Relaxed structures: amorphous Hf83Ta12La5 oxide

A learned potential made each cell by melting and quenching, and DFT then relaxed it at 0 K.

A cell of the glass, with its volume free (Hf27La2O67Ta4), relaxed in r2SCAN+rVV10:
100
Lattice="10.8503 0 0 0 10.8503 0 0 0 10.8503" pbc="T T T"
O 1.264 2.944 0.022
O 8.304 8.112 0.039
O 0.385 9.254 0.033
Hf 9.828 6.78 0.163
O 3.424 8.5 0.328
O 9.509 2.2 0.365
Hf 7.406 9.85 0.488
O 10.367 4.731 0.585
Hf 5.745 1.9 0.957
Ta 4.998 7.435 1.079
Hf 1.667 8.136 1.316
O 4.452 0.238 1.468
O 0.453 1.016 1.787
Hf 10.83 3.084 1.836
O 5.982 8.997 1.777
O 10.56 7.298 1.93
O 8.93 9.734 1.912
Hf 2.531 0.927 1.967
O 3.436 6.771 2.042
O 6.93 0.574 2.092
O 4.191 2.626 2.136
O 6.149 6.505 2.312
O 1.82 9.848 2.419
O 1.813 2.731 2.832
O 6.734 3.288 2.752
O 9.376 2.629 3.191
O 10.809 4.649 3.165
Hf 5.201 10.347 3.191
Hf 6.704 5.11 3.605
O 1.621 7.615 3.617
Hf 7.644 1.722 3.726
Ta 3.379 3.499 3.662
O 4.622 4.961 3.697
O 4.045 8.797 3.731
Ta 8.705 9.473 3.712
Hf 10.722 6.542 3.788
O 3.348 0.424 3.942
O 8.637 5.617 4
O 2.242 4.94 4.156
Hf 3.561 6.758 4.199
O 6.9 9.25 4.301
O 8.989 0.262 4.415
Hf 2.216 9.616 4.426
O 5.842 0.967 4.559
O 9.786 8.222 4.552
Hf 9.653 3.923 4.813
O 5.289 7.185 5.339
O 8.003 2.764 5.382
O 3.394 2.814 5.457
O 0.369 2.866 5.606
O 6.331 4.809 5.627
O 0.189 5.448 5.625
O 2.73 8.148 5.772
O 1.238 10.676 5.875
O 3.287 5.748 6.214
Hf 6.272 8.863 6.223
Hf 4.601 1.19 6.322
Hf 1.849 4.275 6.259
O 8.823 4.715 6.647
O 4.763 10.042 6.574
Hf 0.516 1.332 6.938
Hf 5.228 5.928 6.966
O 0.309 7.636 6.994
Hf 7.118 3.56 7.065
O 6.312 1.595 7.234
O 9.572 0.655 7.322
Ta 2.293 7.4 7.438
O 7.56 9.807 7.436
Hf 10.132 5.907 7.5
O 6.61 7.385 7.54
O 4.966 3.87 7.674
O 1.622 2.981 7.824
O 1.404 5.596 7.94
O 3.477 1.004 7.976
O 4.026 7.176 8.235
La 10.421 9.328 8.274
Hf 7.814 0.668 8.45
O 6.748 5.137 8.54
O 2.026 8.94 8.453
O 8.217 2.693 8.6
O 9.242 7.174 8.813
O 0.739 0.807 8.931
O 10.197 4.545 8.98
La 4.032 9.82 9.38
Hf 2.587 2.103 9.474
Hf 7.141 7.005 9.51
Hf 5.116 4.215 9.686
O 3.105 4.336 9.714
Hf 1.156 4.776 9.947
O 9.005 10.629 9.946
O 6.517 0.487 10.197
O 4.473 2.297 10.246
O 5.966 8.573 10.201
Hf 8.693 3.741 10.268
O 5.388 6.112 10.563
O 1.072 6.674 10.592
Hf 10.847 0.412 10.816
O 2.353 0.531 10.804
O 6.688 3.406 10.807
O 8.158 5.655 10.751

A cell of the glass, with its volume free (Hf27La2O67Ta4), relaxed in r2SCAN+rVV10:
100
Lattice="10.6799 0 0 0 10.6799 0 0 0 10.6799" pbc="T T T"
O 8.018 4.46 0.032
O 9.835 7.986 0.349
O 3.171 1.672 0.425
Hf 9.491 10.242 0.453
Hf 9.438 5.976 0.821
O 5.636 2.897 0.996
O 5.339 8.657 1.138
O 10.223 1.407 1.18
Hf 1.165 8.186 1.218
La 4.98 0.38 1.256
O 10.527 4.048 1.301
Hf 6.66 4.487 1.601
O 2.769 6.753 1.77
O 2.878 9.25 1.843
O 8.158 9.76 1.845
Hf 1.739 4.977 1.869
O 5.562 6.343 1.866
O 8.211 2.903 2.029
O 0.325 6.469 1.999
O 3.395 3.77 2.112
O 8.259 5.65 2.386
O 0.177 9.679 2.425
Ta 4.224 7.728 2.516
Hf 10.376 2.543 2.924
O 3.639 0.849 3.159
O 6.201 1.092 3.287
Hf 1.992 10.205 3.443
O 1.229 3.957 3.625
O 9.076 1.085 3.737
O 6.454 4.091 3.682
Hf 8.85 9.679 3.672
O 1.232 1.439 3.802
Ta 7.49 2.328 3.817
O 4.558 9.126 3.839
Hf 3.027 2.71 3.859
O 9.502 7.739 3.933
O 4.172 6.693 4.095
O 1.913 8.287 4.143
O 9.271 3.615 4.327
Hf 8.742 5.769 4.36
O 6.999 6.781 4.648
O 7.044 9.763 4.643
Hf 5.127 0.207 4.863
O 3.51 4.482 4.867
Hf 5.376 5.332 5.06
O 4.46 2.099 5.219
O 10.586 5.871 5.165
O 2.986 10.367 5.347
Hf 0.315 7.864 5.413
O 0.346 9.985 5.366
Hf 3.586 8.096 5.628
O 7.443 2.25 5.664
Hf 1.622 4.852 5.768
O 2.124 2.705 5.952
O 8.906 8.837 6.04
O 2.038 6.82 6.062
Hf 6.905 8.187 6.067
O 8.095 4.966 6.205
Hf 1.505 0.824 6.267
O 5.18 6.894 6.392
O 5.242 9.395 6.38
O 10.171 1.477 6.494
Hf 9.102 3.214 6.499
O 5.423 4.207 6.708
O 0.136 4.17 7.117
Hf 3.999 2.849 7.17
Hf 9.588 10.291 7.218
O 5.431 1.103 7.265
O 7.781 0.329 7.529
O 2.645 4.764 7.533
O 3.073 8.718 7.511
O 0.105 8.081 7.606
O 3.031 0.921 7.718
O 7.735 7.264 7.744
O 0.803 10.672 8.06
Hf 4.53 10.069 8.235
La 6.801 5.051 8.31
O 8.173 3.007 8.379
Ta 6.816 1.477 8.647
Hf 1.191 4.391 8.885
Hf 9.289 7.556 8.932
Hf 1.644 8.85 8.856
O 2.766 2.921 8.987
O 5.379 2.953 8.983
O 5.309 8.205 9.118
O 9.189 9.555 9.143
O 0.295 2.611 9.533
O 10.149 5.687 9.497
Hf 1.939 1.114 9.622
O 5.803 0.206 9.671
O 3.141 10.073 9.704
O 1.654 7.407 10.116
O 8.199 1.126 10.215
O 5.246 5.394 10.278
O 7.652 6.977 10.378
O 0.83 10.011 10.544
Hf 9.246 2.792 10.646
Hf 3.981 3.503 10.633
O 2.25 4.707 10.641
Ta 5.812 7.24 10.595

A cell of the glass, with its volume free (Hf28La2O69Ta4), relaxed in r2SCAN+rVV10:
103
Lattice="10.9674 0 0 0 10.9674 0 0 0 10.9674" pbc="T T T"
O 0.372 1.014 0.105
Hf 2.351 1.198 0.302
O 4.427 1.957 0.3
Ta 0.239 4.093 0.336
O 5.379 5.617 0.432
O 0.273 5.893 0.37
O 9.233 4.038 0.549
O 8.708 1.536 0.63
O 2.047 3.243 0.726
Hf 10.313 7.771 0.736
O 8.546 6.767 0.775
O 6.843 3.327 1.138
O 4.239 7.835 1.134
Hf 7.347 5.334 1.232
O 9.492 9.747 1.324
O 5.71 0.095 1.735
Hf 4.002 9.75 1.864
Hf 5.396 2.317 2.07
Hf 4.278 5.99 2.111
O 0.068 3.417 2.193
O 2.277 5.753 2.156
O 2.787 0.379 2.284
Hf 8.929 2.611 2.415
O 4.077 3.864 2.419
O 0.382 8.406 2.357
O 6.261 6.16 2.744
Hf 2.008 3.717 2.897
O 8.206 4.539 3.021
O 7.199 1.793 3.171
O 10.656 5.973 3.214
O 2.972 8.414 3.174
Hf 10.112 9.959 3.211
O 9.852 1.007 3.314
Hf 1.394 7.042 3.471
O 4.767 9.933 3.85
Hf 6.535 0.037 3.882
O 4.759 1.622 3.954
O 8.14 9.78 4.107
O 1.787 2.204 4.245
O 4.208 6.3 4.208
O 0.812 10.694 4.316
Ta 9.533 5.164 4.386
Hf 2.97 0.578 4.464
O 9.775 3.257 4.497
O 1.935 4.906 4.51
O 10.294 8.507 4.642
Hf 6.281 6.034 4.768
O 8.252 6.64 4.752
O 5.245 4.099 4.967
Hf 3.988 8.257 4.991
Hf 10.752 1.573 5.254
O 1.831 7.608 5.333
O 6.04 7.933 5.311
O 6.383 0.66 5.738
Hf 8.502 8.488 5.742
O 2.977 9.864 5.73
Hf 3.423 4.981 5.858
Hf 0.836 9.354 5.899
Ta 5.299 2.417 5.981
O 10.201 5.478 6.109
O 9.185 0.86 6.237
O 3.747 1.313 6.222
O 6.931 5.266 6.587
O 3.906 6.768 6.648
O 0.98 0.424 6.747
O 0.168 2.822 6.894
O 10.054 9.145 6.907
O 6.752 2.569 7.199
O 4.284 3.607 7.223
O 7.488 9.648 7.157
O 2.054 5.034 7.316
Hf 7.654 0.767 7.525
Hf 0.089 4.683 7.713
O 1.561 8.761 7.746
O 8.603 7.318 7.787
La 3.234 10.566 8.074
Ta 7.675 5.668 8.19
Hf 2.503 6.912 8.176
O 5.403 0.093 8.465
Hf 0.358 1.473 8.463
O 0.448 6.537 8.546
O 9.135 4.514 8.577
Hf 10.729 8.452 8.705
O 9.239 1.717 8.88
O 3.796 8.364 8.873
O 6.417 6.988 8.995
Hf 7.443 8.801 8.994
O 10.746 10.567 8.996
O 2.291 1.458 9.239
O 0.374 3.487 9.49
La 4.645 3.743 9.604
O 3.503 5.892 9.595
O 7.755 10.768 9.576
O 6.944 4.615 9.695
O 6.498 2.02 9.773
O 9.153 8.668 10.026
Hf 8.184 2.964 10.068
Hf 4.833 7.391 10.224
Hf 5.73 0.238 10.401
O 0.695 8.475 10.483
O 6.036 9.101 10.458
Hf 9.593 10.925 10.652
O 3.661 10.515 10.889

A cell of the glass, with its volume free (Hf27La2O67Ta4), relaxed in r2SCAN+rVV10:
100
Lattice="10.7975 0 0 0 10.7975 0 0 0 10.7975" pbc="T T T"
O 2.259 1.405 0.04
Hf 9.132 7.325 0.037
O 4.833 4.796 0.059
O 6.975 7.152 0.31
O 5.132 9.156 0.302
O 10.452 8.917 0.37
O 10.454 1.001 0.45
Hf 3.842 3.04 0.579
O 0.253 3.817 1.028
O 4.287 0.738 1.129
Ta 3.578 8 1.134
O 0.078 6.483 1.194
O 2.557 4.536 1.413
O 7.45 0.693 1.631
Hf 7.187 2.683 1.739
O 7.263 4.905 1.796
Hf 5.835 10.38 1.868
O 5.298 3.182 1.982
Hf 9.473 4.954 1.989
O 4.804 6.939 2.069
O 1.058 10.269 2.139
O 8.804 7.135 2.225
Hf 10.076 0.921 2.347
O 2.069 7.735 2.293
Hf 0.13 8.397 2.316
O 9.118 2.816 2.383
Hf 2.741 0.47 2.688
O 3.921 9.425 2.655
O 3.197 2.454 2.795
Hf 1.512 3.709 2.833
Hf 6.631 6.514 2.941
O 9.442 9.88 2.925
O 6.483 8.818 3.024
O 0.876 1.771 3.159
O 5.116 0.572 3.514
O 0.15 5.039 3.541
O 6.765 2.745 3.935
O 8.525 4.94 3.935
Hf 4.755 3.353 3.993
O 5.574 5.268 4.166
O 0.09 7.734 4.209
O 2.757 4.589 4.278
Hf 8.231 9.033 4.285
La 2.587 6.96 4.441
Ta 4.834 9.723 4.58
O 2.854 10.488 4.622
O 7.806 7.125 4.771
Hf 9.917 6.147 5.041
O 4.699 7.872 4.988
Ta 8.069 3.483 5.134
O 6.71 10.094 5.166
O 9.108 1.952 5.391
O 3.762 2.687 5.612
O 9.32 9.414 5.805
O 1.103 5.919 6.044
Hf 2.443 4.025 6.236
O 0.729 0.323 6.335
O 9.394 4.623 6.291
O 6.85 3.981 6.43
O 4.477 10.232 6.42
O 2.129 8.491 6.528
La 6.042 6.266 6.621
Ta 2.375 10.353 6.575
O 0.853 2.993 6.801
O 3.83 5.249 7.011
O 9.754 7.049 7.021
O 5.998 1.648 7.129
Hf 10.178 1.698 7.128
Hf 6.501 10.613 7.129
O 7.038 8.531 7.49
O 8.465 0.19 7.706
Hf 0.899 7.288 7.659
Hf 9.1 9.047 7.721
O 8.703 3.043 8.223
Hf 9.39 5.064 8.313
O 2.689 10.785 8.401
Hf 6.642 2.828 8.499
O 0.256 9.15 8.493
O 5.755 4.557 8.633
O 2.003 6.065 8.651
O 7.719 6.071 8.748
O 5.027 7.09 8.825
O 0.224 1.1 8.896
O 5.681 10.265 8.976
Hf 3.891 5.43 9.119
O 0.138 4.189 9.241
O 10.515 6.669 9.387
Hf 6.367 8.38 9.509
O 4.807 2.054 9.727
O 8.359 8.805 9.67
O 2.541 3.843 9.832
Hf 4.025 0.186 9.941
Hf 0.71 2.533 10.204
Hf 0.793 10.263 10.188
Hf 6.79 5.195 10.476
O 7.181 3.123 10.556
Hf 1.2 5.486 10.58
O 2.945 6.672 10.745
O 2.606 9.478 10.741
O 8.923 5.228 10.78

A cell of the glass, with its volume free (Hf27La2O67Ta4), relaxed in r2SCAN+rVV10:
100
Lattice="10.7552 0 0 0 10.7552 0 0 0 10.7552" pbc="T T T"
Hf 6.202 1.456 0.165
O 6.066 6.243 0.172
O 10.636 8.485 0.314
O 8.033 0.132 0.641
Hf 4.598 4.69 0.648
O 2.716 8.893 0.571
O 8.299 3.184 0.658
O 1.662 0.58 0.785
O 2.674 3.997 0.922
O 8.107 8.112 1.029
O 4.29 2.047 1.105
Hf 9.808 6.851 1.205
O 3.349 6.478 1.396
O 5.092 8.392 1.447
O 9.903 1.662 1.529
O 0.05 5.129 1.456
O 8.212 5.525 1.621
Hf 6.548 7.071 2.033
O 6.285 0.977 2.132
Hf 9.564 3.63 2.279
Hf 1.904 5.31 2.277
O 5.4 5.253 2.376
Hf 0.749 0.929 2.549
Hf 3.189 8.439 2.562
Hf 8.054 0.139 2.748
O 0.72 3.038 2.746
O 1.401 7.304 2.732
O 9.959 10.173 2.769
O 1.729 9.896 3.035
Hf 4.612 1.465 3.153
O 9.647 7.25 3.302
O 8.259 2.248 3.42
O 2.642 1.538 3.462
O 7.062 9.444 3.658
O 4.165 10.224 3.726
Hf 0.179 8.704 3.835
O 7.087 6.622 3.904
O 4.536 7.725 3.902
O 5.434 3.101 4.06
O 9.81 4.535 4.091
O 2.61 4.855 4.061
O 0.523 0.886 4.696
La 4.921 5.542 4.724
Hf 8.749 6.108 4.734
O 5.983 0.859 4.942
Ta 7.066 2.48 4.897
La 1.104 3.293 5.03
O 1.917 8.678 5.038
Hf 5.542 9.198 5.014
Hf 2.491 10.717 5.002
O 7.448 4.464 5.295
O 9.9 9.366 5.418
O 8.449 1.027 5.641
O 3.001 1.695 5.989
O 5.823 7.438 6.089
Ta 10.212 0.246 6.369
O 0.447 7.157 6.411
O 3.823 9.723 6.368
O 8.429 6.702 6.686
O 1.264 10.313 6.849
O 7.061 2.692 6.884
O 4.486 4.188 6.908
O 3.106 6.829 6.921
O 10.62 2.105 7.044
O 9.92 4.845 6.968
Ta 1.86 8.315 6.966
O 6.383 9.706 7.113
O 1.982 3.675 7.273
Hf 7.969 4.449 7.311
Hf 7.314 0.719 7.415
Ta 3.812 2.539 7.453
O 5.155 1.253 7.753
Hf 6.811 7.62 7.767
O 9.078 10.594 7.818
Hf 2.924 5.308 8.135
Hf 10.089 6.869 8.129
Hf 0.183 3.666 8.295
Hf 4.468 10.098 8.373
O 6.928 5.62 8.51
O 0.552 8.443 8.541
O 1.007 5.572 8.733
O 8.509 8.228 8.76
O 2.938 8.765 8.813
O 8.893 3.568 8.968
O 5.428 8.313 9.048
O 2.758 0.613 9.159
O 3.451 3.264 9.216
O 7.574 1.349 9.317
O 3.869 5.85 9.749
O 10.368 0.027 9.976
O 0.539 2.665 10.015
O 9.351 6.085 10.009
Hf 1.471 9.803 10.021
O 5.262 10.746 10.095
Hf 9.377 1.787 10.325
Hf 8.949 9.355 10.356
O 6.008 3.553 10.473
Hf 7.659 4.902 10.453
Hf 4.197 7.706 10.523
Hf 2.535 2.147 10.674
